Relaxed structures from a DFT study of an adlayer of Me-amd on Al-terminated θ-CuAl2(001)

They can include metastable forms and reference structures, such as a clean host or a free molecule. Learned potentials proposed many of the starting structures, and made any amorphous part.

A slab (Al80C24Cu30H54N12), relaxed in rev-vdW-DF2 with the first 60 atoms held:
200
Lattice="13.5152 0 0 0 13.5152 0 0 0 27.5" pbc="T T F"
Al 2.275 0.068 6
Al 5.474 0.428 6
Al 13.447 2.275 6
Al 3.131 2.635 6
Al 7.681 2.771 6
Al 10.88 3.131 6
Al 5.338 4.978 6
Al 8.537 5.338 6
Al 13.087 5.474 6
Al 2.771 5.834 6
Al 10.744 7.681 6
Al 0.428 8.041 6
Al 4.978 8.177 6
Al 8.177 8.537 6
Al 2.635 10.384 6
Al 5.834 10.744 6
Al 10.384 10.88 6
Al 0.068 11.24 6
Al 8.041 13.087 6
Al 11.24 13.447 6
Cu 0 0 7.218
Cu 9.461 1.352 7.218
Cu 5.406 2.703 7.218
Cu 1.352 4.055 7.218
Cu 10.812 5.406 7.218
Cu 6.758 6.758 7.218
Cu 2.703 8.109 7.218
Cu 12.164 9.461 7.218
Cu 8.109 10.812 7.218
Cu 4.055 12.164 7.218
Al 3.987 0.924 8.435
Al 7.186 1.284 8.435
Al 11.736 1.419 8.435
Al 1.419 1.779 8.435
Al 9.393 3.627 8.435
Al 12.591 3.987 8.435
Al 3.627 4.122 8.435
Al 6.826 4.482 8.435
Al 1.284 6.33 8.435
Al 4.482 6.69 8.435
Al 9.033 6.826 8.435
Al 12.232 7.186 8.435
Al 6.69 9.033 8.435
Al 9.889 9.393 8.435
Al 0.924 9.529 8.435
Al 4.122 9.889 8.435
Al 12.096 11.736 8.435
Al 1.779 12.096 8.435
Al 6.33 12.232 8.435
Al 9.529 12.591 8.435
Cu 0 0 9.653
Cu 9.461 1.352 9.653
Cu 5.406 2.703 9.653
Cu 1.352 4.055 9.653
Cu 10.812 5.406 9.653
Cu 6.758 6.758 9.653
Cu 2.703 8.109 9.653
Cu 12.164 9.461 9.653
Cu 8.109 10.812 9.653
Cu 4.055 12.164 9.653
Al 13.402 2.273 10.715
Al 2.827 5.837 10.737
Al 10.7 7.707 10.732
Al 0.101 11.255 10.741
Al 2.273 0.059 10.819
Al 3.151 2.582 10.822
Al 10.856 3.12 10.799
Al 5.363 4.976 10.798
Al 4.994 8.177 10.823
Al 2.61 10.39 10.757
Al 5.835 10.726 10.764
Al 10.401 10.98 10.755
Al 5.486 0.406 10.881
Al 8.514 5.265 10.852
Al 13.117 5.507 10.858
Al 0.442 8.035 10.905
Al 8.141 8.564 10.859
Al 8.023 13.095 10.917
Al 11.219 13.502 10.876
Al 7.649 2.736 10.953
Cu 13.499 0.022 12.111
Cu 1.382 4.04 12.059
Cu 10.899 5.424 12.105
Cu 12.223 9.492 12.053
Cu 3.986 12.159 12.111
Cu 9.409 1.378 12.224
Cu 5.377 2.648 12.232
Cu 6.761 6.759 12.154
Cu 2.678 8.08 12.166
Cu 8.102 10.85 12.231
Al 1.48 1.773 12.918
Al 12.556 3.672 12.892
Al 3.711 4.434 12.926
Al 4.287 9.832 12.882
Al 9.139 6.921 12.966
Al 9.954 9.412 12.953
Al 1.043 9.857 12.974
Al 12.083 11.736 12.959
Al 1.324 6.206 13.131
Al 12.117 7.328 13.142
Al 7.099 1.052 13.215
Al 9.428 3.739 13.15
Al 6.719 4.516 13.223
Al 3.958 0.833 13.285
Al 6.132 11.915 13.297
Al 9.595 12.633 13.299
Al 11.623 1.225 13.38
Al 4.576 6.987 13.399
Al 6.826 8.929 13.387
Al 1.844 12.373 13.414
H 1.8 4.079 14.984
N 0.707 5.855 15.006
N 12.63 7.537 15.046
H 11.424 4.153 15.107
N 9.344 4.358 15.062
H 11.756 9.432 15.087
N 7.168 0.677 15.191
H 5.024 2.423 15.239
N 7.022 4.617 15.186
H 2.568 7.723 15.235
N 5.965 12.192 15.234
N 11.563 0.803 15.304
N 3.666 0.857 15.259
H 8.716 2.065 15.31
N 4.652 7.701 15.264
N 6.859 8.428 15.325
H 8.501 11.143 15.309
N 9.868 12.71 15.271
H 13.194 2.098 15.369
H 4.95 4.669 15.446
H 4.844 10.441 15.389
N 2.063 12.677 15.361
H 8.884 8.898 15.459
H 0.994 10.906 15.597
C 1.302 4.727 15.72
C 13.411 6.666 15.695
C 10.615 4.496 15.77
C 8.234 4.649 15.755
C 12.046 8.646 15.802
C 2.761 0.149 15.944
C 4.24 2.032 15.9
C 6.505 13.24 15.863
C 10.795 13.415 15.931
C 7.99 1.587 15.98
H 3.496 2.836 16.045
H 10.831 5.548 16.032
C 3.378 7.692 15.978
C 5.744 8.05 15.961
C 5.193 11.255 16.039
C 9.223 11.618 15.985
C 12.62 1.468 16.066
C 5.858 4.74 16.062
C 8.064 8.608 16.128
H 0.539 4.117 16.235
C 1.293 11.77 16.212
H 9.948 10.847 16.306
H 11.139 8.344 16.359
H 13.321 0.755 16.525
H 7.388 2.378 16.458
H 2.053 5.045 16.468
H 12.768 9.092 16.506
H 4.302 11.725 16.491
H 5.817 5.711 16.573
H 3.245 6.781 16.593
H 8.375 7.669 16.619
H 3.261 8.574 16.632
H 0.365 12.224 16.608
H 10.651 3.881 16.689
H 8.564 1.062 16.76
H 5.828 3.945 16.83
H 5.807 10.817 16.845
H 4.692 1.812 16.881
H 12.223 2.133 16.857
H 7.95 9.383 16.908
H 8.675 11.951 16.883
H 1.888 11.387 17.062
C 8.375 4.964 17.229
C 13.381 6.568 17.203
C 2.468 0.557 17.373
H 2.121 1.604 17.384
H 9.193 5.677 17.4
C 11.02 13.118 17.397
C 6.355 13.329 17.368
H 13.148 5.536 17.505
C 5.702 8.043 17.477
H 11.59 12.178 17.506
H 0.854 6.807 17.628
H 5.313 13.133 17.65
H 7.461 5.375 17.664
H 12.636 7.23 17.652
H 6.643 0.793 17.762
H 8.633 4.048 17.787
H 1.697 13.454 17.838
H 11.578 0.395 17.904
H 4.902 7.398 17.857
H 6.653 7.693 17.897
H 5.531 9.056 17.877
H 6.961 12.562 17.878
H 10.07 12.975 17.928
H 3.366 0.521 18.009

A slab (Al80C24Cu30H54N12), relaxed in rev-vdW-DF2 with the first 60 atoms held:
200
Lattice="13.5152 0 0 0 13.5152 0 0 0 27.5" pbc="T T F"
Al 2.275 0.068 6
Al 5.474 0.428 6
Al 13.447 2.275 6
Al 3.131 2.635 6
Al 7.681 2.771 6
Al 10.88 3.131 6
Al 5.338 4.978 6
Al 8.537 5.338 6
Al 13.087 5.474 6
Al 2.771 5.834 6
Al 10.744 7.681 6
Al 0.428 8.041 6
Al 4.978 8.177 6
Al 8.177 8.537 6
Al 2.635 10.384 6
Al 5.834 10.744 6
Al 10.384 10.88 6
Al 0.068 11.24 6
Al 8.041 13.087 6
Al 11.24 13.447 6
Cu 0 0 7.218
Cu 9.461 1.352 7.218
Cu 5.406 2.703 7.218
Cu 1.352 4.055 7.218
Cu 10.812 5.406 7.218
Cu 6.758 6.758 7.218
Cu 2.703 8.109 7.218
Cu 12.164 9.461 7.218
Cu 8.109 10.812 7.218
Cu 4.055 12.164 7.218
Al 3.987 0.924 8.435
Al 7.186 1.284 8.435
Al 11.736 1.419 8.435
Al 1.419 1.779 8.435
Al 9.393 3.627 8.435
Al 12.591 3.987 8.435
Al 3.627 4.122 8.435
Al 6.826 4.482 8.435
Al 1.284 6.33 8.435
Al 4.482 6.69 8.435
Al 9.033 6.826 8.435
Al 12.232 7.186 8.435
Al 6.69 9.033 8.435
Al 9.889 9.393 8.435
Al 0.924 9.529 8.435
Al 4.122 9.889 8.435
Al 12.096 11.736 8.435
Al 1.779 12.096 8.435
Al 6.33 12.232 8.435
Al 9.529 12.591 8.435
Cu 0 0 9.653
Cu 9.461 1.352 9.653
Cu 5.406 2.703 9.653
Cu 1.352 4.055 9.653
Cu 10.812 5.406 9.653
Cu 6.758 6.758 9.653
Cu 2.703 8.109 9.653
Cu 12.164 9.461 9.653
Cu 8.109 10.812 9.653
Cu 4.055 12.164 9.653
Al 2.299 0.097 10.723
Al 13.409 2.275 10.741
Al 10.398 10.959 10.743
Al 5.487 0.44 10.829
Al 3.144 2.622 10.789
Al 10.836 3.113 10.818
Al 5.323 5 10.769
Al 8.503 5.267 10.837
Al 2.767 5.855 10.78
Al 10.735 7.686 10.774
Al 5.809 10.683 10.813
Al 0.142 11.219 10.771
Al 8.03 13.103 10.837
Al 7.648 2.75 10.921
Al 13.104 5.497 10.899
Al 0.455 8.026 10.877
Al 4.967 8.181 10.881
Al 8.131 8.556 10.874
Al 2.674 10.353 10.886
Al 11.206 13.496 10.857
Cu 13.461 0.068 12.102
Cu 5.371 2.702 12.146
Cu 1.352 4 12.088
Cu 10.855 5.372 12.113
Cu 6.747 6.764 12.139
Cu 12.281 9.445 12.139
Cu 4.063 12.17 12.11
Cu 9.357 1.375 12.244
Cu 2.698 8.067 12.201
Cu 8.098 10.795 12.188
Al 1.668 1.681 12.931
Al 12.528 3.599 12.938
Al 3.682 4.408 12.902
Al 11.988 11.754 12.911
Al 1.742 12.141 12.934
Al 9.105 6.904 12.961
Al 9.957 9.393 12.955
Al 6.362 12.339 12.951
Al 9.334 3.723 13.159
Al 6.636 4.547 13.218
Al 1.248 6.189 13.195
Al 12.172 7.208 13.178
Al 6.627 8.992 13.335
Al 1.022 9.545 13.265
Al 4.014 9.94 13.32
Al 9.457 12.621 13.3
Al 4.195 0.857 13.371
Al 11.555 1.137 13.413
Al 7.072 1.36 13.401
Al 4.578 6.928 13.393
N 9.22 4.248 15.088
H 2.323 4.379 15.135
N 0.727 5.733 15.094
H 11.307 4.149 15.162
N 6.896 4.488 15.171
N 12.324 7.061 15.159
N 1.225 9.814 15.219
H 12.656 9.784 15.243
N 3.508 10.342 15.21
N 11.502 0.588 15.31
N 4.482 0.901 15.326
H 13.367 1.528 15.34
N 4.699 7.44 15.296
N 6.81 8.413 15.269
H 5.494 10.992 15.254
H 8.103 11.296 15.286
N 9.629 12.705 15.27
H 2.47 0.336 15.434
N 6.778 1.373 15.376
H 4.89 3.964 15.396
H 2.623 7.249 15.409
H 10.872 8.54 15.368
H 8.747 9.159 15.374
H 8.831 1.712 15.545
H 0.828 3.735 15.831
C 8.095 4.516 15.766
C 1.453 4.645 15.752
C 13.209 6.263 15.767
C 2.34 10.221 15.849
C 10.456 4.17 15.859
C 11.26 7.682 15.937
C 5.79 7.874 15.942
C 13.481 9.966 15.944
C 4.637 10.914 15.943
C 10.627 13.3 15.936
C 12.686 1.03 16.049
C 5.617 1.139 16.002
C 5.707 4.367 16.015
C 8.001 8.715 16.044
C 8.758 11.802 16.008
C 3.25 0.736 16.1
H 10.406 6.997 16.075
C 3.49 7.223 16.082
C 7.966 1.565 16.203
H 13.35 10.988 16.344
H 4.424 11.927 16.315
H 5.37 5.333 16.414
H 13.239 0.187 16.502
H 2.873 1.703 16.489
H 10.496 3.238 16.459
H 10.594 5.021 16.539
H 8.454 7.806 16.473
H 3.49 6.245 16.596
H 9.325 11.034 16.556
H 8.102 12.323 16.733
H 12.447 1.763 16.844
H 1.819 4.912 16.757
H 3.338 8.012 16.836
H 13.387 9.25 16.78
H 4.962 10.287 16.79
H 8.169 0.703 16.854
H 7.877 2.447 16.852
H 5.866 3.671 16.853
H 11.588 8.055 16.921
H 7.802 9.42 16.872
H 3.361 0.045 16.952
C 8.207 4.879 17.234
C 13.068 5.917 17.235
H 8.795 5.806 17.33
C 2.236 10.623 17.304
H 13.036 4.825 17.366
H 1.87 11.663 17.387
C 10.803 13.016 17.41
C 5.562 1.1 17.517
C 5.87 7.764 17.453
H 11.391 12.09 17.551
H 7.232 5.049 17.695
H 12.168 6.338 17.69
H 8.742 4.112 17.814
H 0.429 6.28 17.797
H 6.839 7.348 17.756
H 1.525 9.987 17.845
H 3.202 10.572 17.816
H 5.452 0.058 17.864
H 11.335 0.311 17.921
H 4.693 1.657 17.892
H 5.082 7.127 17.864
H 5.793 8.753 17.936
H 9.84 12.866 17.911
H 6.458 1.513 17.987

A slab (Al80C24Cu30H54N12), relaxed in rev-vdW-DF2 with the first 60 atoms held:
200
Lattice="13.5152 0 0 0 13.5152 0 0 0 27.5" pbc="T T F"
Al 2.275 0.068 6
Al 5.474 0.428 6
Al 13.447 2.275 6
Al 3.131 2.635 6
Al 7.681 2.771 6
Al 10.88 3.131 6
Al 5.338 4.978 6
Al 8.537 5.338 6
Al 13.087 5.474 6
Al 2.771 5.834 6
Al 10.744 7.681 6
Al 0.428 8.041 6
Al 4.978 8.177 6
Al 8.177 8.537 6
Al 2.635 10.384 6
Al 5.834 10.744 6
Al 10.384 10.88 6
Al 0.068 11.24 6
Al 8.041 13.087 6
Al 11.24 13.447 6
Cu 0 0 7.218
Cu 9.461 1.352 7.218
Cu 5.406 2.703 7.218
Cu 1.352 4.055 7.218
Cu 10.812 5.406 7.218
Cu 6.758 6.758 7.218
Cu 2.703 8.109 7.218
Cu 12.164 9.461 7.218
Cu 8.109 10.812 7.218
Cu 4.055 12.164 7.218
Al 3.987 0.924 8.435
Al 7.186 1.284 8.435
Al 11.736 1.419 8.435
Al 1.419 1.779 8.435
Al 9.393 3.627 8.435
Al 12.591 3.987 8.435
Al 3.627 4.122 8.435
Al 6.826 4.482 8.435
Al 1.284 6.33 8.435
Al 4.482 6.69 8.435
Al 9.033 6.826 8.435
Al 12.232 7.186 8.435
Al 6.69 9.033 8.435
Al 9.889 9.393 8.435
Al 0.924 9.529 8.435
Al 4.122 9.889 8.435
Al 12.096 11.736 8.435
Al 1.779 12.096 8.435
Al 6.33 12.232 8.435
Al 9.529 12.591 8.435
Cu 0 0 9.653
Cu 9.461 1.352 9.653
Cu 5.406 2.703 9.653
Cu 1.352 4.055 9.653
Cu 10.812 5.406 9.653
Cu 6.758 6.758 9.653
Cu 2.703 8.109 9.653
Cu 12.164 9.461 9.653
Cu 8.109 10.812 9.653
Cu 4.055 12.164 9.653
Al 13.404 2.271 10.716
Al 2.828 5.835 10.735
Al 10.702 7.705 10.733
Al 0.103 11.253 10.742
Al 2.272 0.058 10.82
Al 3.15 2.579 10.822
Al 10.856 3.119 10.799
Al 5.364 4.975 10.797
Al 8.514 5.262 10.85
Al 4.995 8.175 10.823
Al 2.612 10.389 10.759
Al 5.835 10.724 10.763
Al 10.399 10.978 10.754
Al 5.484 0.405 10.883
Al 13.12 5.506 10.861
Al 0.445 8.036 10.905
Al 8.142 8.561 10.858
Al 8.02 13.095 10.916
Al 11.218 13.502 10.873
Al 7.648 2.733 10.954
Cu 13.499 0.019 12.115
Cu 1.381 4.035 12.058
Cu 10.901 5.42 12.104
Cu 12.227 9.487 12.056
Cu 3.987 12.158 12.113
Cu 9.405 1.377 12.224
Cu 5.376 2.645 12.232
Cu 6.761 6.754 12.154
Cu 2.681 8.079 12.166
Cu 8.102 10.844 12.227
Al 1.476 1.772 12.927
Al 12.555 3.664 12.891
Al 3.712 4.43 12.922
Al 4.292 9.83 12.882
Al 12.071 11.735 12.948
Al 9.141 6.915 12.964
Al 9.954 9.405 12.952
Al 1.048 9.854 12.98
Al 1.344 6.198 13.136
Al 12.136 7.316 13.134
Al 7.097 1.052 13.221
Al 9.426 3.739 13.151
Al 6.718 4.513 13.226
Al 3.955 0.83 13.288
Al 6.137 11.918 13.292
Al 9.585 12.63 13.296
Al 11.615 1.217 13.383
Al 4.575 6.984 13.398
Al 6.83 8.921 13.389
Al 1.845 12.372 13.412
H 1.838 4.072 14.994
N 0.728 5.84 15.009
N 12.646 7.517 15.041
H 11.426 4.201 15.094
N 9.342 4.365 15.062
H 11.767 9.409 15.082
N 7.178 0.669 15.198
H 4.892 2.515 15.152
N 7.019 4.612 15.191
H 2.567 7.742 15.232
N 5.984 12.179 15.233
N 3.688 0.833 15.263
N 11.547 0.797 15.31
H 8.715 2.07 15.306
N 4.651 7.696 15.263
N 6.862 8.411 15.326
H 8.492 11.126 15.309
N 9.873 12.684 15.268
H 13.08 2.202 15.397
H 4.947 4.679 15.45
H 4.862 10.427 15.379
N 2.053 12.683 15.356
H 8.891 8.86 15.46
H 0.579 11.218 15.545
C 1.33 4.716 15.726
C 13.423 6.645 15.693
C 10.613 4.515 15.767
C 8.231 4.642 15.76
C 12.056 8.622 15.797
C 4.267 2.01 15.9
C 6.532 13.219 15.868
C 10.805 13.381 15.927
C 2.82 0.091 15.958
C 8.003 1.578 15.982
H 10.809 5.566 16.047
C 3.376 7.698 15.976
C 5.745 8.037 15.961
C 5.221 11.233 16.035
C 9.243 11.575 15.972
C 12.581 1.491 16.075
C 5.855 4.733 16.068
C 8.068 8.577 16.129
H 3.497 2.728 16.237
H 0.57 4.1 16.238
H 9.971 10.789 16.242
C 1.221 11.827 16.199
H 11.148 8.318 16.351
H 13.354 0.804 16.456
H 7.401 2.359 16.478
H 2.074 5.041 16.477
H 12.776 9.069 16.505
H 4.337 11.697 16.506
H 5.822 5.697 16.59
H 3.232 6.787 16.588
H 8.37 7.634 16.618
H 3.268 8.58 16.632
H 8.598 1.052 16.747
H 10.666 3.885 16.674
H 4.912 1.77 16.761
H 5.818 3.929 16.825
H 5.844 10.783 16.827
H 1.828 11.122 16.802
H 12.17 2.073 16.92
H 7.962 9.352 16.911
H 8.734 11.887 16.899
H 0.57 12.395 16.887
C 8.374 4.939 17.238
C 13.381 6.542 17.2
C 2.637 0.338 17.441
H 9.179 5.665 17.415
H 11.551 12.046 17.439
C 11.064 13.036 17.376
C 6.406 13.281 17.377
H 13.151 5.507 17.496
C 5.701 8.026 17.477
H 1.703 0.901 17.619
H 0.849 6.785 17.636
H 12.628 7.198 17.645
H 7.455 5.323 17.685
H 5.361 13.12 17.671
H 6.738 0.723 17.79
H 8.657 4.019 17.779
H 11.71 0.247 17.877
H 3.456 0.92 17.872
H 4.898 7.384 17.855
H 6.65 7.672 17.897
H 5.534 9.04 17.88
H 6.989 12.479 17.859
H 10.126 12.963 17.945
H 2.553 12.909 17.995

A slab (Al80C24Cu30H54N12), relaxed in rev-vdW-DF2 with the first 60 atoms held:
200
Lattice="13.5152 0 0 0 13.5152 0 0 0 27.5" pbc="T T F"
Al 2.275 0.068 6
Al 5.474 0.428 6
Al 13.447 2.275 6
Al 3.131 2.635 6
Al 7.681 2.771 6
Al 10.88 3.131 6
Al 5.338 4.978 6
Al 8.537 5.338 6
Al 13.087 5.474 6
Al 2.771 5.834 6
Al 10.744 7.681 6
Al 0.428 8.041 6
Al 4.978 8.177 6
Al 8.177 8.537 6
Al 2.635 10.384 6
Al 5.834 10.744 6
Al 10.384 10.88 6
Al 0.068 11.24 6
Al 8.041 13.087 6
Al 11.24 13.447 6
Cu 0 0 7.218
Cu 9.461 1.352 7.218
Cu 5.406 2.703 7.218
Cu 1.352 4.055 7.218
Cu 10.812 5.406 7.218
Cu 6.758 6.758 7.218
Cu 2.703 8.109 7.218
Cu 12.164 9.461 7.218
Cu 8.109 10.812 7.218
Cu 4.055 12.164 7.218
Al 3.987 0.924 8.435
Al 7.186 1.284 8.435
Al 11.736 1.419 8.435
Al 1.419 1.779 8.435
Al 9.393 3.627 8.435
Al 12.591 3.987 8.435
Al 3.627 4.122 8.435
Al 6.826 4.482 8.435
Al 1.284 6.33 8.435
Al 4.482 6.69 8.435
Al 9.033 6.826 8.435
Al 12.232 7.186 8.435
Al 6.69 9.033 8.435
Al 9.889 9.393 8.435
Al 0.924 9.529 8.435
Al 4.122 9.889 8.435
Al 12.096 11.736 8.435
Al 1.779 12.096 8.435
Al 6.33 12.232 8.435
Al 9.529 12.591 8.435
Cu 0 0 9.653
Cu 9.461 1.352 9.653
Cu 5.406 2.703 9.653
Cu 1.352 4.055 9.653
Cu 10.812 5.406 9.653
Cu 6.758 6.758 9.653
Cu 2.703 8.109 9.653
Cu 12.164 9.461 9.653
Cu 8.109 10.812 9.653
Cu 4.055 12.164 9.653
Al 2.278 0.075 10.804
Al 13.497 2.289 10.832
Al 3.123 2.63 10.782
Al 7.665 2.793 10.755
Al 10.956 3.127 10.794
Al 5.339 4.992 10.813
Al 8.52 5.341 10.758
Al 13.108 5.519 10.792
Al 2.796 5.849 10.784
Al 4.982 8.181 10.823
Al 8.235 8.515 10.83
Al 2.537 10.416 10.775
Al 5.829 10.754 10.791
Al 10.414 10.878 10.813
Al 11.272 13.431 10.76
Al 5.471 0.442 10.917
Al 10.751 7.675 10.863
Al 0.437 8.09 10.872
Al 0.041 11.261 10.895
Al 8.012 13.112 10.875
Cu 0.101 0.054 12.115
Cu 9.487 1.396 12.084
Cu 1.36 4.11 12.119
Cu 6.76 6.764 12.138
Cu 2.714 8.093 12.137
Cu 8.155 10.842 12.13
Cu 5.443 2.713 12.18
Cu 10.841 5.354 12.16
Cu 12.175 9.526 12.225
Cu 3.998 12.221 12.166
Al 11.795 1.565 12.948
Al 9.076 3.721 12.886
Al 3.678 4.327 12.909
Al 9.829 12.557 12.91
Al 3.683 1.059 12.998
Al 12.396 7.115 12.975
Al 6.61 9.113 12.969
Al 4.102 9.926 12.958
Al 9.849 9.259 13.094
Al 7.286 1.326 13.174
Al 6.312 12.214 13.157
Al 12.709 4.094 13.294
Al 1.472 6.301 13.308
Al 8.958 6.567 13.26
Al 4.57 6.876 13.336
Al 1.714 11.979 13.253
Al 1.187 1.979 13.436
Al 6.488 4.644 13.429
Al 0.901 9.252 13.42
Al 12.36 11.921 13.421
N 7.663 0.912 15.097
N 9.606 9.123 15.062
H 10.307 11.076 15.085
N 6.533 12.383 15.131
H 8.651 2.743 15.24
N 9.051 6.858 15.218
H 3.605 11.786 15.188
N 1.574 12.18 15.235
N 12.812 3.959 15.263
H 2.515 4.584 15.32
N 5.851 4.827 15.31
H 11.257 5.338 15.258
N 1.675 6.49 15.256
N 4.928 6.974 15.283
N 0.606 8.566 15.286
H 12.582 9.972 15.335
H 5.387 10.656 15.297
N 12.779 12.47 15.31
N 1.011 2.371 15.375
H 5.941 2.742 15.408
H 3.908 8.792 15.405
H 10.805 13.115 15.431
H 8.898 4.806 15.528
H 2.879 1.465 15.561
C 7.269 13.322 15.741
H 9.64 1.376 15.762
C 8.616 1.787 15.781
C 9.238 8.058 15.781
C 9.828 10.371 15.779
C 1.123 7.504 15.927
C 6.05 11.259 15.929
C 2.82 11.914 15.944
C 0.454 12.397 15.928
C 0.075 3.134 15.967
C 11.779 4.692 15.976
C 2.214 5.376 16.021
C 5.43 5.931 15.953
C 13.102 9.303 16.031
C 5.898 3.596 16.098
C 8.834 5.728 16.12
C 4.472 8.116 16.065
H 8.888 10.845 16.11
C 11.685 13.042 16.088
C 2.101 1.88 16.221
H 6.864 10.581 16.248
H 11.923 0.55 16.432
H 11.035 4.02 16.439
H 12.342 8.623 16.458
H 5.313 8.69 16.495
H 2.775 10.987 16.549
H 3.102 5.663 16.599
H 7.839 5.747 16.581
H 3.134 12.749 16.595
H 4.992 3.471 16.718
H 1.475 4.954 16.716
H 10.491 10.247 16.652
H 8.333 2 16.824
H 2.563 2.696 16.807
H 6.781 3.542 16.761
H 12.194 5.34 16.771
H 0.004 9.917 16.846
H 5.485 11.58 16.822
H 1.802 1.084 16.918
H 9.59 5.684 16.921
H 3.802 7.822 16.893
H 11.404 12.435 16.972
C 7.687 13.148 17.186
C 9.039 8.222 17.274
H 8.775 13.275 17.284
C 1.006 7.435 17.436
C 0.482 12.526 17.438
C 13.358 3.038 17.461
C 5.521 6.005 17.467
H 8.607 9.203 17.506
H 12.324 2.7 17.646
H 7.421 12.169 17.59
H 0.055 6.96 17.736
H 8.381 7.45 17.684
H 0.137 0.007 17.753
H 7.215 0.403 17.818
H 5.936 6.978 17.768
H 10.004 8.157 17.807
H 0.525 2.337 17.948
H 6.159 5.215 17.875
H 1.817 6.848 17.879
H 1.024 8.438 17.881
H 13.3 11.805 17.893
H 1.476 12.356 17.861
H 13.458 4.014 17.962
H 4.537 5.92 17.957
